Relaxed point defects in WB3 (R-3m)

Each is one defect in a periodic cell, named by the atoms that it adds and removes. Nearby atoms may have rearranged, and its site needn't be the most stable one. Unless it was free, the lattice is the bulk crystal's, which may come from another functional.

Sb in place of one W atom (B72SbW23), relaxed in r2SCAN:
96
Lattice="0 0 -9.3782 5.1966 9.0009 0 5.1966 -9.0009 0" pbc="T T T"
B 4.328 1.509 -9.373
B 6.071 1.509 -9.373
B 3.471 2.994 -9.373
B 6.928 2.994 -9.373
B 4.342 4.503 -9.373
B 6.057 4.503 -9.373
W 2.603 -4.498 -7.815
W 5.199 -2.999 -7.812
Sb 0.003 0.001 -7.785
W 5.199 -0.001 -7.816
W 2.631 1.519 -7.805
W 7.767 1.519 -7.805
W 2.599 4.503 -7.816
W 5.199 5.967 -7.805
B 3.474 -5.99 -6.252
B 6.925 -5.99 -6.252
B 4.329 -4.504 -6.25
B 6.069 -4.504 -6.25
B 1.746 -2.998 -6.252
B 3.461 -2.999 -6.25
B 6.938 -2.999 -6.25
B 8.653 -2.998 -6.252
B 4.33 -1.493 -6.25
B 6.068 -1.493 -6.25
B 3.472 -0.009 -6.252
B 6.927 -0.009 -6.252
B 4.334 -7.488 -6.178
B 6.065 -7.488 -6.178
B 0.879 -1.503 -6.178
B 9.52 -1.504 -6.178
B 1.744 -0.005 -6.178
B 8.654 -0.005 -6.178
B 4.345 1.503 -6.245
B 6.053 1.503 -6.245
B 3.474 3.012 -6.245
B 6.924 3.012 -6.245
B 4.328 4.49 -6.245
B 6.07 4.491 -6.245
W 5.199 -5.957 -4.655
W 5.199 -2.999 -4.69
W 2.637 -1.52 -4.655
W 7.761 -1.52 -4.655
W 2.615 1.51 -4.692
W 7.783 1.51 -4.692
W 5.199 3.002 -4.679
W 5.199 5.985 -4.692
B 4.326 -4.485 -3.12
B 6.073 -4.485 -3.12
B 3.475 -3.012 -3.12
B 6.923 -3.012 -3.12
B 4.349 -1.499 -3.12
B 6.05 -1.499 -3.12
B 1.74 0.01 -3.144
B 3.482 0.009 -3.129
B 6.916 0.009 -3.129
B 8.658 0.01 -3.145
B 0.879 1.502 -3.144
B 4.33 1.497 -3.114
B 6.069 1.497 -3.114
B 9.519 1.502 -3.145
B 1.749 3.011 -3.129
B 3.461 3.001 -3.114
B 6.937 3.001 -3.114
B 8.65 3.011 -3.129
B 4.331 4.507 -3.114
B 6.068 4.507 -3.114
B 3.466 5.985 -3.129
B 6.933 5.985 -3.129
B 4.338 7.493 -3.145
B 6.061 7.493 -3.145
W 0.003 0.001 -1.657
W 5.199 -5.993 -1.586
W 2.603 -4.498 -1.553
W 2.606 -1.502 -1.586
W 7.792 -1.502 -1.586
W 5.199 -0.001 -1.553
W 5.199 3.002 -1.56
W 2.599 4.503 -1.553
B 1.736 0.005 -0.073
B 8.662 0.006 -0.073
B 0.873 1.501 -0.073
B 9.526 1.501 -0.073
B 4.336 7.499 -0.073
B 6.063 7.499 -0.073
B 4.342 -4.501 -0.002
B 6.057 -4.501 -0.002
B 3.469 -2.99 -0.002
B 6.929 -2.99 -0.002
B 4.327 -1.505 -0.002
B 6.072 -1.505 -0.002
B 3.451 0.006 0.001
B 6.947 0.006 0
B 1.731 2.986 0.001
B 8.667 2.986 0.001
B 3.479 6.013 0.001
B 6.92 6.013 0.001
